Relaxed crystal structures

GaNbMoO7 (P3m1), relaxed in r2SCAN+rVV10:
{"group": "P3m1", "cell": {"a": 5.828, "c": 4.991}, "sites": [["Ga", "1a", 0, 0, 0], ["Nb", "1b", "1/3", "2/3", 0.1792], ["Mo", "1c", "2/3", "1/3", 0.5485], ["O", "1c", "2/3", "1/3", 0.8884], ["O", "3d", 0.1731, 0.8269, 0.9908], ["O", "3d", 0.4968, 0.5032, 0.4423]]}

GaNbMoO7 (Cm), relaxed in r2SCAN+rVV10:
{"group": "Cm", "cell": {"a": 20.323, "b": 3.753, "c": 11.704, "beta": 119.94}, "sites": [["Mo", "2a", 0.006, 0, 0.008], ["Mo", "2a", 0.8258, 0, 0.0279], ["Mo", "2a", 0.188, 0, 0.0092], ["Nb", "2a", 0.1104, 0, 0.3803], ["Nb", "2a", 0.8828, 0, 0.6275], ["Ga", "2a", 0.9238, 0, 0.3977], ["Ga", "2a", 0.0689, 0, 0.632], ["Ga", "2a", 0.2938, 0, 0.3736], ["Nb", "2a", 0.7029, 0, 0.6574], ["O", "2a", 0.5008, 0, 0.0139], ["O", "2a", 0.9018, 0, 0.0004], ["O", "2a", 0.0991, 0, 0.0241], ["O", "2a", 0.0419, 0, 0.1958], ["O", "2a", 0.9517, 0, 0.8296], ["O", "2a", 0.8727, 0, 0.1989], ["O", "2a", 0.1277, 0, 0.8342], ["O", "2a", 0.239, 0, 0.187], ["O", "2a", 0.7545, 0, 0.8386], ["O", "2a", 0.0267, 0, 0.44], ["O", "2a", 0.9704, 0, 0.6061], ["O", "2a", 0.1992, 0, 0.3769], ["O", "2a", 0.7927, 0, 0.6502], ["O", "2a", 0.177, 0, 0.6081], ["O", "2a", 0.8187, 0, 0.4246], ["O", "2a", 0.365, 0, 0.598], ["O", "2a", 0.6272, 0, 0.4377], ["O", "2a", 0.7127, 0, 0.0148], ["O", "2a", 0.2944, 0, 0.0133], ["O", "2a", 0.3927, 0, 0.382], ["O", "2a", 0.601, 0, 0.6509]]}

GaNbMoO7 (Cm), no spin, relaxed in r2SCAN+rVV10:
{"group": "Cm", "cell": {"a": 20.393, "b": 3.726, "c": 11.8, "beta": 120.6}, "sites": [["Mo", "2a", 0.006, 0, 0.008], ["Mo", "2a", 0.8044, 0, -0.0124], ["Ga", "2a", 0.1872, 0, 0.0207], ["Ga", "2a", 0.0912, 0, 0.3606], ["Ga", "2a", 0.891, 0, 0.6471], ["Nb", "2a", 0.9179, 0, 0.3674], ["Nb", "2a", 0.073, 0, 0.6576], ["Mo", "2a", 0.2845, 0, 0.3875], ["Nb", "2a", 0.6996, 0, 0.6169], ["O", "2a", 0.4905, 0, 0.0043], ["O", "2a", 0.8885, 0, -0.0136], ["O", "2a", 0.0993, 0, 0.0372], ["O", "2a", 0.0339, 0, 0.1861], ["O", "2a", 0.9532, 0, 0.8254], ["O", "2a", 0.8721, 0, 0.1925], ["O", "2a", 0.1203, 0, 0.8315], ["O", "2a", 0.2472, 0, 0.2175], ["O", "2a", 0.7414, 0, 0.8121], ["O", "2a", 0.0213, 0, 0.4253], ["O", "2a", 0.9682, 0, 0.5927], ["O", "2a", 0.2019, 0, 0.3951], ["O", "2a", 0.7902, 0, 0.6304], ["O", "2a", 0.1717, 0, 0.6211], ["O", "2a", 0.816, 0, 0.4053], ["O", "2a", 0.3632, 0, 0.5789], ["O", "2a", 0.6234, 0, 0.4263], ["O", "2a", 0.7145, 0, 0.0242], ["O", "2a", 0.2914, 0, 0.0073], ["O", "2a", 0.3971, 0, 0.3864], ["O", "2a", 0.59, 0, 0.6304]]}

GaNbMoO7 (Pna21), relaxed in r2SCAN+rVV10:
{"group": "Pna2_1", "cell": {"a": 5.685, "b": 4.765, "c": 16.684}, "sites": [["Nb", "4a", 0.9337, -0.0037, 0.104], ["Ga", "4a", 0.276, 0.0313, 0.2493], ["Mo", "4a", 0.863, -0.0067, 0.3992], ["O", "4a", 0.0281, 0.8589, 0.9964], ["O", "4a", 0.6845, 0.2004, 0.0758], ["O", "4a", 0.2586, 0.8047, 0.1537], ["O", "4a", 0.9875, 0.1983, 0.2098], ["O", "4a", 0.6241, 0.8142, 0.4357], ["O", "4a", 0.2134, 0.2014, 0.3551], ["O", "4a", 0.9127, 0.7832, 0.3087]]}

GaNbMoO7 (P-3), relaxed in r2SCAN+rVV10:
{"group": "P-3", "cell": {"a": 5.018, "c": 11.509}, "sites": [["Ga", "2d", "1/3", "2/3", 0.0017], ["Nb", "2c", 0, 0, 0.1787], ["Mo", "2d", "2/3", "1/3", 0.3534], ["O", "2d", "2/3", "1/3", 0.5005], ["O", "6g", 0.3334, 0.0012, 0.0927], ["O", "6g", 0.3167, 0.2928, 0.2956]]}

GaNbMoO7 (P21/c), relaxed in r2SCAN+rVV10:
{"group": "P2_1/n", "cell": {"a": 4.755, "b": 16.644, "c": 5.637, "beta": 89.25}, "sites": [["Nb", "4e", 0.7439, 0.1036, 0.6488], ["Ga", "4e", 0.7462, 0.2498, 0.0039], ["Mo", "4e", 0.7398, 0.3976, 0.6543], ["O", "4e", 0.6045, 0.9951, 0.7544], ["O", "4e", 0.9483, 0.0694, 0.4025], ["O", "4e", 0.5406, 0.1485, 0.9863], ["O", "4e", 0.9544, 0.2019, 0.7098], ["O", "4e", 0.551, 0.4297, 0.4145], ["O", "4e", 0.9406, 0.3504, 0.9769], ["O", "4e", 0.5379, 0.2993, 0.7062]]}

GaNbMoO7 (P1), relaxed in r2SCAN+rVV10:
{"group": "P1", "cell": {"a": 5.503, "b": 4.727, "c": 34.159, "alpha": 90.66, "beta": 88.95, "gamma": 91.12}, "sites": [["Mo", "1a", 0.82, 0, 0.054], ["Ga", "1a", 0.3246, 0.473, 0.0561], ["Nb", "1a", 0.1616, -0.0431, 0.1276], ["Ga", "1a", 0.6404, 0.4713, 0.1258], ["Nb", "1a", 0.7716, -0.0317, 0.1984], ["Ga", "1a", 0.2957, 0.4607, 0.1989], ["Nb", "1a", 0.1485, -0.0539, 0.2702], ["Ga", "1a", 0.6277, 0.4535, 0.2699], ["Nb", "1a", 0.7582, -0.043, 0.3417], ["Ga", "1a", 0.2787, 0.4487, 0.3422], ["Nb", "1a", 0.1345, -0.0661, 0.4135], ["Ga", "1a", 0.6136, 0.4445, 0.4128], ["Nb", "1a", 0.7445, -0.0497, 0.485], ["Ga", "1a", 0.2713, 0.4309, 0.4857], ["Nb", "1a", 0.1159, -0.0896, 0.5555], ["Ga", "1a", 0.6024, 0.4404, 0.5571], ["Nb", "1a", 0.7582, -0.0428, 0.6327], ["Mo", "1a", 0.2648, 0.4318, 0.6371], ["Mo", "1a", -0.1011, -0.077, 0.7381], ["Mo", "1a", 0.3958, 0.4257, 0.7417], ["Mo", "1a", -0.0582, -0.0696, 0.8454], ["Mo", "1a", 0.4447, 0.4248, 0.8471], ["Mo", "1a", -0.0694, -0.0899, 0.9519], ["Mo", "1a", 0.4336, 0.4631, 0.9548], ["O", "1a", 0.866, 0.7984, 0.001], ["O", "1a", 0.3675, 0.5986, 0.0018], ["O", "1a", 0.5629, 0.1658, 0.0388], ["O", "1a", 0.059, 0.2339, 0.0377], ["O", "1a", 0.1052, 0.7509, 0.0785], ["O", "1a", 0.6155, 0.6717, 0.0765], ["O", "1a", 0.8422, 0.168, 0.1043], ["O", "1a", 0.3479, 0.2517, 0.1049], ["O", "1a", 0.8607, 0.7317, 0.1518], ["O", "1a", 0.3649, 0.6977, 0.1522], ["O", "1a", 0.0785, 0.1871, 0.1748], ["O", "1a", 0.5796, 0.2379, 0.1741], ["O", "1a", 0.074, 0.7296, 0.2233], ["O", "1a", 0.5733, 0.687, 0.2239], ["O", "1a", 0.8474, 0.1805, 0.2459], ["O", "1a", 0.3477, 0.2285, 0.2456], ["O", "1a", 0.8418, 0.7261, 0.2949], ["O", "1a", 0.3423, 0.6802, 0.2956], ["O", "1a", 0.0641, 0.1748, 0.3177], ["O", "1a", 0.5634, 0.2239, 0.317], ["O", "1a", 0.0578, 0.7184, 0.3667], ["O", "1a", 0.5582, 0.6759, 0.3669], ["O", "1a", 0.8338, 0.172, 0.3891], ["O", "1a", 0.3332, 0.2169, 0.3887], ["O", "1a", 0.8259, 0.7188, 0.4381], ["O", "1a", 0.3279, 0.6681, 0.4387], ["O", "1a", 0.0513, 0.1631, 0.4612], ["O", "1a", 0.5489, 0.2136, 0.46], ["O", "1a", 0.0487, 0.7037, 0.5089], ["O", "1a", 0.5498, 0.664, 0.5098], ["O", "1a", 0.8242, 0.1669, 0.5326], ["O", "1a", 0.325, 0.2008, 0.5328], ["O", "1a", 0.8106, 0.7293, 0.5808], ["O", "1a", 0.3078, 0.6467, 0.5798], ["O", "1a", 0.0789, 0.1426, 0.6081], ["O", "1a", 0.5669, 0.2401, 0.6076], ["O", "1a", 0.4955, 0.7181, 0.6464], ["O", "1a", 0.01, 0.6343, 0.6468], ["O", "1a", 0.8192, 0.0695, 0.683], ["O", "1a", 0.3169, 0.2678, 0.6813], ["O", "1a", 0.1489, 0.732, 0.7212], ["O", "1a", 0.6425, 0.6192, 0.7206], ["O", "1a", 0.5421, 0.1102, 0.7497], ["O", "1a", 0.0487, 0.2484, 0.7485], ["O", "1a", -0.1312, 0.8048, 0.7874], ["O", "1a", 0.378, 0.5701, 0.7889], ["O", "1a", 0.1915, 0.1308, 0.8269], ["O", "1a", 0.6936, 0.2422, 0.8279], ["O", "1a", 0.5894, 0.7549, 0.8549], ["O", "1a", 1.0907, 0.6164, 0.8543], ["O", "1a", -0.0813, 0.0615, 0.8943], ["O", "1a", 0.4178, 0.3053, 0.8955], ["O", "1a", 0.597, 0.7539, 0.9338], ["O", "1a", 0.0987, 0.6263, 0.9338], ["O", "1a", 0.1711, 0.1496, 0.9615], ["O", "1a", 0.6749, 0.2399, 0.9626]]}

GaNbMoO7 (P21), no spin, relaxed in r2SCAN+rVV10:
{"group": "P2_1", "cell": {"a": 4.672, "b": 17.176, "c": 5.537, "beta": 91.69}, "sites": [["Mo", "2a", 0.0473, 0.104, 0.9581], ["Ga", "2a", 0.5244, 0.1142, 0.4705], ["Nb", "2a", -0.0017, 0.2513, 0.297], ["Ga", "2a", 0.5183, 0.2528, 0.7889], ["Nb", "2a", 0.0289, 0.4026, 0.9445], ["Mo", "2a", 0.5051, 0.4153, 0.4532], ["O", "2a", 0.8464, 0.0077, -0.0086], ["O", "2a", 0.672, 1.0038, 0.5014], ["O", "2a", 0.2336, 0.0809, 0.7032], ["O", "2a", 0.292, 0.0791, 0.1989], ["O", "2a", 0.799, 0.156, 0.2493], ["O", "2a", 0.7317, 0.1557, 0.7583], ["O", "2a", 0.2238, 0.212, 0.9965], ["O", "2a", 0.2982, 0.2134, 0.5006], ["O", "2a", 0.7955, 0.3066, 0.9965], ["O", "2a", 0.7382, 0.3026, 0.4933], ["O", "2a", 0.2273, 0.3579, 0.2627], ["O", "2a", 0.3123, 0.357, 0.7505], ["O", "2a", 0.7839, 0.4361, 0.6979], ["O", "2a", 0.7211, 0.4355, 0.2125]]}

GaNbMoO7 (P-1), relaxed in r2SCAN+rVV10:
{"group": "P-1", "cell": {"a": 5.547, "b": 4.601, "c": 17.433, "alpha": 90.77, "beta": 93.68, "gamma": 89.17}, "sites": [["Nb", "2i", 0.8003, -0.0111, 0.9291], ["Ga", "2i", 0.3252, 0.5097, 0.9274], ["Nb", "2i", 0.1413, 0.0262, 0.7884], ["Ga", "2i", 0.6287, 0.4974, 0.7864], ["Mo", "2i", 0.7568, -0.0164, 0.6355], ["Mo", "2i", 0.2609, 0.5078, 0.6283], ["O", "2i", 0.1105, 0.7745, 0.977], ["O", "2i", 0.6074, 0.7279, 0.9788], ["O", "2i", 0.0942, 0.2351, 0.8815], ["O", "2i", 0.5942, 0.2735, 0.8808], ["O", "2i", 0.8585, 0.7691, 0.8356], ["O", "2i", 0.358, 0.7348, 0.834], ["O", "2i", 0.8385, 0.2187, 0.7395], ["O", "2i", 0.3396, 0.2804, 0.7398], ["O", "2i", 0.0719, 0.7735, 0.6893], ["O", "2i", 0.5699, 0.7251, 0.6894], ["O", "2i", 0.5248, 0.2404, 0.605], ["O", "2i", 1.0266, 0.2609, 0.6048], ["O", "2i", 0.7949, 0.7898, 0.555], ["O", "2i", 0.2842, 0.7126, 0.5507]]}

GaNbMoO7 (P-1), relaxed in r2SCAN+rVV10:
{"group": "P-1", "cell": {"a": 5.524, "b": 4.619, "c": 34.909, "alpha": 90.73, "beta": 93.12, "gamma": 89.52}, "sites": [["Nb", "2i", 0.8018, -0.0031, 0.9645], ["Ga", "2i", 0.3216, 0.5023, 0.9644], ["Nb", "2i", 0.1523, 0.0114, 0.8937], ["Ga", "2i", 0.6316, 0.5039, 0.894], ["Nb", "2i", 0.755, 1.0008, 0.8229], ["Ga", "2i", 0.2798, 0.5164, 0.8223], ["Nb", "2i", 0.1015, 0.0323, 0.7528], ["Ga", "2i", 0.5891, 0.5054, 0.7517], ["Mo", "2i", 0.7204, 0.9947, 0.6763], ["Mo", "2i", 0.2258, 0.519, 0.673], ["Mo", "2i", 0.1859, 0.0286, 0.5422], ["Mo", "2i", 0.6869, 0.4866, 0.543], ["O", "2i", 0.1093, 0.7726, 0.9887], ["O", "2i", 0.6086, 0.7288, 0.9892], ["O", "2i", 0.0923, 0.2325, 0.9403], ["O", "2i", 0.5919, 0.2737, 0.9401], ["O", "2i", 0.8607, 0.7746, 0.9179], ["O", "2i", 0.3607, 0.7337, 0.9183], ["O", "2i", 0.8434, 0.2332, 0.8696], ["O", "2i", 0.3445, 0.2798, 0.869], ["O", "2i", 0.0633, 0.7807, 0.8469], ["O", "2i", 0.5607, 0.7368, 0.8477], ["O", "2i", 0.0504, 0.242, 0.7992], ["O", "2i", 0.5501, 0.2823, 0.7988], ["O", "2i", 0.8161, 0.778, 0.7763], ["O", "2i", 0.3158, 0.7427, 0.7756], ["O", "2i", 0.7994, 0.226, 0.7283], ["O", "2i", 0.3004, 0.2895, 0.7285], ["O", "2i", 0.035, 0.7837, 0.7031], ["O", "2i", 0.5326, 0.7323, 0.7033], ["O", "2i", 0.4881, 0.248, 0.6614], ["O", "2i", 0.9903, 0.2722, 0.6613], ["O", "2i", 0.7628, 0.8036, 0.636], ["O", "2i", 0.2531, 0.7191, 0.6339], ["O", "2i", 0.873, 0.2137, 0.5152], ["O", "2i", 0.3727, 0.2887, 0.5152], ["O", "2i", 0.4258, 0.7722, 0.5531], ["O", "2i", 0.9268, 0.7368, 0.5533], ["O", "2i", 0.1627, 0.2086, 0.5836], ["O", "2i", 0.6641, 0.309, 0.5839]]}

GaNbMoO7 (R3), relaxed in r2SCAN+rVV10:
{"group": "R3", "cell": {"a": 5.435, "c": 21.228}, "sites": [["Ga", "3a", 0, 0, 0], ["Nb", "3a", 0, 0, 0.3994], ["Mo", "3a", 0, 0, 0.8292], ["O", "3a", 0, 0, 0.9131], ["O", "9b", 0.0041, 0.5911, 0.1355], ["O", "9b", 0.0637, 0.3426, 0.0265]]}

GaNbMoO7 (Cc), relaxed in r2SCAN+rVV10:
{"group": "Cc", "cell": {"a": 16.615, "b": 4.906, "c": 5.555, "beta": 91.17}, "sites": [["Nb", "4a", 0.104, 0.2436, 0.175], ["Ga", "4a", 0.2467, 0.2814, 0.5389], ["Mo", "4a", 0.3983, 0.2578, 0.8816], ["O", "4a", 0.9959, 0.1148, 0.272], ["O", "4a", 0.0779, 0.4383, 0.9132], ["O", "4a", 0.149, 0.0729, 0.5238], ["O", "4a", 0.2135, 0.4089, 0.225], ["O", "4a", 0.4286, 0.0686, 0.1276], ["O", "4a", 0.3587, 0.4325, 0.5159], ["O", "4a", 0.2991, 0.1006, 0.8122]]}

GaNbMoO7 (P-1), relaxed in r2SCAN+rVV10:
{"group": "P-1", "cell": {"a": 5.538, "b": 4.615, "c": 17.658, "alpha": 90.22, "beta": 97.72, "gamma": 89.14}, "sites": [["Nb", "2i", 0.7833, -0.004, 0.9304], ["Ga", "2i", 0.3091, 0.5124, 0.9277], ["Nb", "2i", 0.0732, 0.0332, 0.789], ["Ga", "2i", 0.5588, 0.5068, 0.7864], ["Mo", "2i", 0.3155, -0.0117, 0.6293], ["Mo", "2i", 0.8116, 0.5158, 0.6328], ["O", "2i", 0.1027, 0.7718, 0.9769], ["O", "2i", 0.6004, 0.7305, 0.9786], ["O", "2i", 0.0747, 0.2305, 0.8834], ["O", "2i", 0.5721, 0.2823, 0.8826], ["O", "2i", 0.8086, 0.7937, 0.8336], ["O", "2i", 0.307, 0.7199, 0.8322], ["O", "2i", 0.3159, 0.2119, 0.7412], ["O", "2i", 0.8127, 0.3012, 0.7415], ["O", "2i", 0.0295, 0.7853, 0.6868], ["O", "2i", 0.5287, 0.7196, 0.6874], ["O", "2i", 0.5375, 0.2332, 0.6054], ["O", "2i", 0.0375, 0.2671, 0.6071], ["O", "2i", 0.2339, 0.7954, 0.5498], ["O", "2i", 0.7285, 0.7069, 0.5528]]}

GaNbMoO7 (P-1), relaxed in r2SCAN+rVV10:
{"group": "P-1", "cell": {"a": 4.854, "b": 5.535, "c": 8.623, "alpha": 90.38, "beta": 106.23, "gamma": 90.56}, "sites": [["Ga", "1a", 0, 0, 0], ["Ga", "1e", 0.5, 0.5, 0], ["Nb", "2i", 0.1372, 0.358, 0.2927], ["Mo", "2i", 0.3532, 0.1476, 0.706], ["O", "2i", 0.0793, 0.0039, 0.7886], ["O", "2i", 0.1181, 0.2469, 0.5093], ["O", "2i", 0.2058, 0.3, 0.0836], ["O", "2i", 0.226, 0.4971, 0.7908], ["O", "2i", 0.3623, 0.6178, 0.3524], ["O", "2i", 0.3782, 0.8053, 0.086], ["O", "2i", 0.4937, 0.1043, 0.3519]]}

GaNbMoO7 (Pc), relaxed in r2SCAN+rVV10:
{"group": "Pc", "cell": {"a": 16.867, "b": 4.832, "c": 5.527, "beta": 89.24}, "sites": [["Nb", "2a", 0.105, 0.2541, 0.176], ["Ga", "2a", 0.2471, 0.2564, 0.5137], ["Nb", "2a", 0.3958, 0.2433, 0.7894], ["Ga", "2a", 0.5408, 0.2615, 0.1189], ["Mo", "2a", 0.6876, 0.2571, 0.46], ["Mo", "2a", 0.8951, 0.252, 0.2441], ["O", "2a", 0.9939, 0.1155, 0.2715], ["O", "2a", 0.0714, 0.4369, 0.9154], ["O", "2a", 0.1462, 0.0711, 0.5194], ["O", "2a", 0.2092, 0.4285, 0.2121], ["O", "2a", 0.2962, 0.0607, 0.8291], ["O", "2a", 0.3547, 0.4365, 0.5179], ["O", "2a", 0.4409, 0.0657, 0.1064], ["O", "2a", 0.5006, 0.4282, 0.8215], ["O", "2a", 0.5878, 0.0862, 0.4072], ["O", "2a", 0.6471, 0.4283, 0.1012], ["O", "2a", 0.7162, 0.0726, 0.7101], ["O", "2a", 0.7827, 0.3733, 0.3451], ["O", "2a", 0.8617, 0.0617, -0.0018], ["O", "2a", 0.9147, 0.4336, 0.602]]}

GaNbMoO7 (P-1), relaxed in r2SCAN+rVV10:
{"group": "P-1", "cell": {"a": 4.969, "b": 7.055, "c": 13.04, "alpha": 94.25, "beta": 90.52, "gamma": 90.22}, "sites": [["Ga", "2i", 0.2352, 0.3731, 0.3199], ["Ga", "2i", 0.2606, 0.8138, 0.5978], ["Nb", "2i", 0.2629, 0.3102, 0.5797], ["Nb", "2i", 0.279, 0.7111, 0.8602], ["Mo", "2i", 0.2387, 0.8674, 0.3003], ["Mo", "2i", 0.2464, 0.2272, 0.9279], ["O", "2i", 0.0488, 0.1977, 0.0336], ["O", "2i", 0.0677, 0.62, 0.3323], ["O", "2i", 0.0728, 0.3155, 0.4542], ["O", "2i", 0.0884, 0.057, 0.6122], ["O", "2i", 0.0892, 0.8758, 0.181], ["O", "2i", 0.0954, 0.7468, 0.7355], ["O", "2i", 0.1367, 0.4545, 0.8798], ["O", "2i", 0.3589, 0.9869, 0.8827], ["O", "2i", 0.3976, 0.1042, 0.33], ["O", "2i", 0.4019, 0.3673, 0.1898], ["O", "2i", 0.4189, 0.8196, 0.462], ["O", "2i", 0.4289, 0.556, 0.6058], ["O", "2i", 0.4522, 0.6947, 0.013], ["O", "2i", 0.4561, 0.2573, 0.7284]]}
